Relaxed crystal structures

CrSi2 (P6422), relaxed in PBE:
{"group": "P6_422", "cell": {"a": 4.406, "c": 6.363}, "sites": [["Cr", "3c", 0.5, 0, 0], ["Si", "6i", 0.1662, 0.3324, 0]]}

VCr2Si6 (C222), relaxed in PBE:
{"group": "C222", "cell": {"a": 4.483, "b": 7.726, "c": 6.333}, "sites": [["V", "2b", 0.5, 0, 0], ["Cr", "4k", 0.25, 0.25, 0.6645], ["Si", "4g", 0, 0.1649, 0], ["Si", "8l", 0.7532, 0.083, 0.6658]]}

Cr3AlSi5 (C2), relaxed in PBE:
{"group": "C2", "cell": {"a": 4.481, "b": 7.724, "c": 6.342, "beta": 90.34}, "sites": [["Cr", "2a", 0, 0.5, 0], ["Cr", "4c", 0.2529, 0.2515, 0.6587], ["Al", "2a", 0, 0.1655, 0], ["Si", "2a", 0, 0.83, 0], ["Si", "4c", 0.7509, 0.0808, 0.6643], ["Si", "4c", 0.2474, 0.9181, 0.6713]]}

CrSi2B2 (Pnnm), relaxed in PBE:
{"group": "Pnnm", "cell": {"a": 5.168, "b": 6.156, "c": 3.327}, "sites": [["Cr", "2a", 0, 0, 0], ["B", "4g", 0.2417, 0.32, 0], ["Si", "4g", 0.8285, 0.3588, 0]]}

TiCr2Si6 (C222), relaxed in PBE:
{"group": "C222", "cell": {"a": 4.58, "b": 7.848, "c": 6.344}, "sites": [["Ti", "2b", 0.5, 0, 0], ["Cr", "4k", 0.25, 0.25, 0.6669], ["Si", "4g", 0, 0.161, 0], ["Si", "8l", 0.7564, 0.0853, 0.6629]]}

CrSi2 (Fddd), relaxed in PBE:
{"group": "Fddd", "origin": 1, "cell": {"a": 7.678, "b": 4.391, "c": 8.456}, "sites": [["Cr", "8a", 0, 0, 0], ["Si", "16e", 0.3328, 0, 0]]}

VCr2Si6 (Immm), relaxed in PBE:
{"group": "Immm", "cell": {"a": 3.09, "b": 9.337, "c": 7.624}, "sites": [["V", "2a", 0, 0, 0], ["Cr", "4g", 0, 0.3338, 0], ["Si", "4i", 0, 0, 0.3371], ["Si", "8l", 0, 0.3311, 0.336]]}

Cr2MnSi6 (Immm), relaxed in PBE:
{"group": "Immm", "cell": {"a": 3.109, "b": 9.188, "c": 7.472}, "sites": [["Mn", "2a", 0, 0, 0], ["Cr", "4g", 0, 0.3341, 0], ["Si", "4i", 0, 0, 0.3358], ["Si", "8l", 0, 0.3339, 0.3371]]}
